Relaxed structures: P3221 SiO2(01-11) on I-42d CuInSe2(110)

3 cells of SiO2(01-11) on 2 of CuInSe2(110), with [1-213] along [1-11]; the film is strained by −2.2% and −2.9% in the plane and +0.9% along its normal. The learned potential PET-MAD placed the film on the substrate, for up to three pairs of terminations. DFT then relaxed up to 6 Å on each side of the interface, with the rest of the substrate held and the rest of the film rigid, and the same atoms of each slab alone.

The interface (22 Cu, 22 In, 108 O, 44 Se and 54 Si atoms), relaxed in r2SCAN+rVV10:
250
Lattice="7.1032 0 0 2.323 13.3781 0 0 0 56" pbc="T T F"
Se 2.553 0.927 7.236
Se 7.266 7.616 7.236
Se 4.715 4.078 7.403
Se 2.325 10.767 7.403
Cu 2.667 3.074 8.124
In 5.195 6.515 8.108
Cu 7.38 9.763 8.124
In 2.805 13.204 8.108
Cu 3.309 0.126 9.345
Cu 8.022 6.815 9.345
Se 1.193 4.343 9.448
Se 5.906 11.032 9.448
In 5.916 3.265 9.55
In 3.526 9.954 9.55
Se 5.732 0.689 9.681
Se 3.342 7.378 9.681
Se 2.285 0.762 11.449
Se 6.998 7.451 11.449
In 2.359 3.377 11.572
Cu 4.705 6.684 11.556
In 7.072 10.066 11.572
Cu 9.418 13.373 11.556
Se 4.801 4.273 11.707
Se 2.411 10.962 11.707
Se 5.988 0.937 13.497
Se 3.598 7.626 13.497
In 3.552 0 13.621
Cu 5.908 3.345 13.621
In 1.161 6.689 13.621
Cu 3.518 10.034 13.621
Se 1.099 4.08 13.744
Se 5.812 10.769 13.744
Se 4.65 4.08 15.543
Se 2.26 10.769 15.543
In 0 0 15.666
Cu 2.357 3.345 15.666
In 4.713 6.689 15.666
Cu 7.07 10.034 15.666
Se 2.436 0.937 15.79
Se 7.149 7.626 15.79
Se 1.241 4.282 17.588
Se 5.954 10.971 17.588
Cu 3.552 0 17.712
In 5.908 3.345 17.712
Cu 1.161 6.689 17.712
In 3.518 10.034 17.712
Se 5.845 0.735 17.836
Se 3.455 7.424 17.836
Se 2.294 0.735 19.634
Se 7.007 7.424 19.634
Cu 0 0 19.758
In 2.357 3.345 19.758
Cu 4.713 6.689 19.758
In 7.07 10.034 19.758
Se 4.793 4.282 19.881
Se 2.403 10.971 19.881
Se 5.988 0.937 21.68
Se 3.598 7.626 21.68
In 3.552 0 21.803
Cu 5.908 3.345 21.803
In 1.161 6.689 21.803
Cu 3.518 10.034 21.803
Se 1.099 4.08 21.927
Se 5.812 10.769 21.927
Se 4.602 4.096 23.65
Cu 2.359 3.269 23.805
In 4.769 6.705 23.845
Se 2.313 10.727 23.79
In 9.411 13.34 23.832
Se 7.191 7.704 23.915
Cu 7.066 10.12 23.893
Se 2.431 0.884 24.027
Se 1.104 4.289 25.56
Cu 1.313 6.719 25.697
In 3.765 9.909 25.817
In 5.763 3.383 25.856
Se 6.083 11.06 25.916
Se 5.771 0.734 25.961
Cu 3.404 0.125 26.112
Se 3.645 7.355 26.109
Cu 2.591 13.266 27.429
Se 2.117 1.166 27.8
Se 7.43 7.127 27.776
In 7.118 9.582 27.824
In 2.16 3.934 27.865
Se 4.703 4.26 27.997
Cu 5.056 6.698 28.047
Se 2.466 10.98 28
O 0.891 4.422 29.441
O 2.784 1.198 29.56
O 6.424 10.034 29.695
Si 3.27 11.019 30.172
Si 4.922 6.792 30.273
O 4.429 12.108 30.32
Si 3.039 0.01 30.606
O 6.917 12.947 30.584
O 8.374 8.546 30.685
O 3.018 3.96 30.757
O 3.659 9.602 30.807
Si 1.437 4.258 30.915
Si 6.842 9.066 30.89
O 5.346 5.319 31.008
O 3.42 6.993 31.015
O 9.063 11.506 30.98
O 5.911 7.783 31.161
O 5.232 2.688 31.283
Si 2.707 8.379 31.355
Si 4.433 4.114 31.453
Si 8.171 12.698 31.532
O 6.803 0.639 31.631
O 0.813 2.93 31.679
Si 6.573 2.169 31.942
O 2.761 0.592 32.103
O 1.206 5.353 32.111
O 6.85 9.91 32.302
O 2.548 8.494 32.982
O 4.149 4.122 33.071
O 7.75 12.498 33.077
Si 2.725 0.658 33.692
Si 1.067 5.255 33.712
O 6.223 2.543 33.755
Si 6.634 9.61 33.854
O 4.5 6.994 33.965
O 2.929 11.487 33.958
O 1.255 1.174 34.179
Si 4.597 3.105 34.194
O 6.641 5.506 34.193
Si 3.011 7.553 34.196
O 5.107 10.002 34.25
O 3.822 1.708 34.274
O 6.876 8.084 34.304
Si 8.492 11.809 34.329
O 1.397 3.782 34.365
O 2.07 6.263 34.427
O 5.274 12.614 34.395
Si 0.546 2.486 34.741
Si 5.908 6.859 34.698
O 7.681 10.484 34.736
Si 4.343 11.329 34.719
O 4.535 3.923 35.571
O 2.942 8.383 35.571
O 8.452 12.842 35.571
O 7.277 2.371 36.309
O 5.684 6.83 36.309
O 4.09 11.29 36.309
Si 4.306 3.777 37.165
Si 2.712 8.236 37.165
Si 8.222 12.695 37.165
O 2.212 1.124 37.316
O 7.722 5.584 37.316
O 6.128 10.043 37.316
O 2.78 4.155 37.537
O 8.29 8.614 37.537
O 6.697 13.073 37.537
Si 0.704 1.599 37.619
Si 6.214 6.059 37.619
Si 4.62 10.518 37.619
O 4.561 2.278 37.687
O 2.968 6.737 37.687
O 8.478 11.196 37.687
O 6.921 0.29 37.928
O 5.327 4.75 37.928
O 3.734 9.209 37.928
Si 3.626 1.018 38.066
Si 2.033 5.477 38.066
Si 7.542 9.936 38.066
O 0.63 2.542 38.924
O 6.14 7.002 38.924
O 4.547 11.461 38.924
O 3.372 0.99 39.662
O 1.779 5.45 39.662
O 7.289 9.909 39.662
Si 7.504 2.396 40.518
Si 5.91 6.855 40.518
Si 4.317 11.315 40.518
O 3.816 4.203 40.669
O 2.223 8.662 40.669
O 7.733 13.122 40.669
O 5.978 2.774 40.89
O 4.385 7.233 40.89
O 2.792 11.693 40.89
Si 3.902 0.218 40.972
O 0.656 0.897 41.04
Si 2.308 4.678 40.972
O 6.166 5.356 41.04
Si 7.818 9.137 40.972
O 4.572 9.816 41.04
O 1.422 3.369 41.281
O 6.932 7.829 41.281
O 5.339 12.288 41.281
Si 5.231 4.096 41.419
Si 3.637 8.556 41.419
Si 9.147 13.015 41.419
O 3.828 1.162 42.277
O 2.235 5.621 42.277
O 7.745 10.081 42.277
O 4.977 4.069 43.015
O 3.383 8.528 43.015
O 8.893 12.988 43.015
Si 3.594 0.996 43.864
O 7.017 2.751 43.863
Si 2 5.455 43.864
O 5.424 7.21 43.863
Si 7.51 9.915 43.864
O 3.83 11.67 43.863
O 2.078 1.385 44.214
O 7.588 5.844 44.214
O 5.995 10.304 44.214
Si 5.553 3.263 44.279
Si 3.959 7.723 44.279
Si 2.366 12.182 44.279
O 2.244 3.953 44.382
O 7.754 8.412 44.382
O 6.161 12.872 44.382
O 4.618 1.974 44.695
Si 1.28 2.685 44.724
O 3.025 6.434 44.695
Si 6.789 7.145 44.724
O 8.534 10.893 44.695
Si 5.196 11.604 44.724
O 5.615 4.214 45.572
O 4.021 8.674 45.572
O 2.428 13.133 45.572
O 0.87 2.654 46.266
O 6.38 7.113 46.266
O 4.786 11.572 46.266
O 2.889 1.388 47.137
Si 5.255 4.217 47.143
O 1.295 5.848 47.137
Si 3.661 8.677 47.143
O 6.805 10.307 47.137
Si 9.171 13.136 47.143
O 5.245 0.103 47.161
O 3.651 4.563 47.161
O 2.058 9.022 47.161
Si 4.412 1.404 47.348
Si 2.818 5.864 47.348
Si 8.328 10.323 47.348
Si 1.469 2.135 47.725
O 5.265 2.682 47.715
Si 6.979 6.595 47.725
O 3.671 7.141 47.715
Si 5.386 11.054 47.725
O 2.078 11.601 47.715
O 0.57 0.772 48.021
O 6.079 5.231 48.021
O 4.486 9.691 48.021
O 1.691 3.195 48.804
O 7.201 7.654 48.804
O 5.607 12.114 48.804

The strained slab of P3221 SiO2(01-11) alone (108 O and 54 Si atoms), relaxed in r2SCAN+rVV10:
162
Lattice="7.1032 0 0 2.323 13.3781 0 0 0 33.6" pbc="T T F"
O 7.637 5.161 7.318
O 6.23 10.083 7.491
O 4.514 12.38 7.502
O 8.429 8.491 8.111
O 2.882 3.93 8.185
O 3.543 7.009 8.307
O 3.737 9.519 8.303
O 7.107 12.813 8.256
Si 1.33 4.515 8.446
Si 6.957 9.133 8.448
Si 3.9 11.11 8.396
Si 5.056 6.635 8.53
O 2.331 11.528 8.632
O 5.238 5.098 8.741
Si 5.57 12.711 8.714
O 5.142 2.539 8.807
O 6.149 7.67 8.816
Si 2.736 8.37 8.809
Si 4.215 3.856 9.015
Si 8.442 12.659 9.133
O 6.934 0.691 9.215
O 0.674 3.15 9.201
Si 6.568 2.207 9.449
O 4.942 11.479 9.632
O 2.999 0.63 9.716
O 1.536 5.415 9.836
O 7.17 9.733 9.971
O 2.664 8.268 10.449
O 4.015 3.897 10.636
O 7.946 12.432 10.659
Si 2.815 0.615 11.319
O 6.251 2.521 11.318
Si 1.228 5.205 11.381
O 4.626 6.939 11.491
Si 6.797 9.54 11.498
O 3.037 11.347 11.578
O 1.311 1.123 11.713
Si 4.637 3.011 11.802
O 6.76 5.457 11.758
Si 3.11 7.476 11.784
O 7.024 8.008 11.943
O 5.265 9.911 11.884
Si 8.623 11.739 11.937
O 3.885 1.624 12.014
O 1.477 3.708 11.98
O 5.372 12.586 12.041
O 2.213 6.188 12.177
Si 0.594 2.423 12.297
Si 6.03 6.801 12.283
Si 4.48 11.258 12.285
O 7.798 10.439 12.396
O 4.632 3.888 13.141
O 3.039 8.347 13.141
O 8.548 12.806 13.141
O 7.374 2.336 13.879
O 5.781 6.795 13.879
O 4.187 11.254 13.879
Si 4.402 3.741 14.735
Si 2.809 8.2 14.735
Si 8.319 12.66 14.735
O 2.308 1.089 14.886
O 7.818 5.548 14.886
O 6.225 10.007 14.886
O 2.877 4.119 15.107
O 8.387 8.579 15.107
O 6.793 13.038 15.107
Si 0.8 1.564 15.189
Si 6.31 6.023 15.189
Si 4.717 10.482 15.189
O 4.658 2.242 15.257
O 3.064 6.702 15.257
O 8.574 11.161 15.257
O 7.017 0.255 15.498
O 5.424 4.714 15.498
O 3.831 9.174 15.498
Si 3.723 0.982 15.636
Si 2.129 5.441 15.636
Si 7.639 9.901 15.636
O 0.727 2.507 16.494
O 6.237 6.966 16.494
O 4.643 11.426 16.494
O 3.469 0.955 17.232
O 1.875 5.414 17.232
O 7.385 9.873 17.232
Si 0.497 2.36 18.088
Si 6.007 6.82 18.088
Si 4.414 11.279 18.088
O 3.913 4.167 18.239
O 2.32 8.627 18.239
O 7.83 13.086 18.239
Si 3.999 0.183 18.542
O 6.075 2.739 18.46
Si 2.405 4.642 18.542
O 4.482 7.198 18.46
Si 7.915 9.102 18.542
O 2.888 11.657 18.46
O 0.753 0.862 18.61
O 6.263 5.321 18.61
O 4.669 9.78 18.61
O 1.519 3.334 18.851
O 7.029 7.793 18.851
O 5.435 12.252 18.851
Si 5.327 4.061 18.988
Si 3.734 8.52 18.988
Si 9.244 12.979 18.988
O 3.925 1.126 19.847
O 2.332 5.586 19.847
O 7.841 10.045 19.847
O 5.074 4.034 20.585
O 3.48 8.493 20.585
O 8.99 12.952 20.585
Si 3.69 0.96 21.434
O 7.114 2.716 21.433
Si 2.097 5.42 21.434
O 5.521 7.175 21.433
Si 7.607 9.879 21.434
O 3.927 11.634 21.433
O 2.175 1.349 21.784
Si 5.649 3.228 21.849
O 7.685 5.809 21.784
Si 4.056 7.687 21.849
O 6.091 10.268 21.784
Si 2.462 12.147 21.849
O 2.341 3.917 21.952
O 7.851 8.377 21.952
O 6.258 12.836 21.952
O 4.715 1.939 22.265
Si 1.376 2.65 22.294
O 3.121 6.398 22.265
Si 6.886 7.109 22.294
O 8.631 10.857 22.265
Si 5.293 11.569 22.294
O 5.712 4.179 23.142
O 4.118 8.638 23.142
O 2.525 13.098 23.142
O 0.967 2.618 23.835
O 6.476 7.078 23.835
O 4.883 11.537 23.835
O 5.341 0.068 24.731
O 2.986 1.353 24.707
Si 5.351 4.182 24.713
O 3.748 4.527 24.731
O 1.392 5.812 24.707
Si 3.758 8.641 24.713
O 2.155 8.986 24.731
O 6.902 10.272 24.707
Si 9.268 13.101 24.713
Si 4.508 1.369 24.918
Si 2.915 5.828 24.918
Si 8.425 10.287 24.918
Si 1.566 2.1 25.294
O 5.362 2.646 25.285
Si 7.076 6.559 25.294
O 3.768 7.106 25.285
Si 5.482 11.019 25.294
O 2.175 11.565 25.285
O 0.666 0.736 25.591
O 6.176 5.196 25.591
O 4.583 9.655 25.591
O 1.788 3.159 26.374
O 7.297 7.619 26.374
O 5.704 12.078 26.374
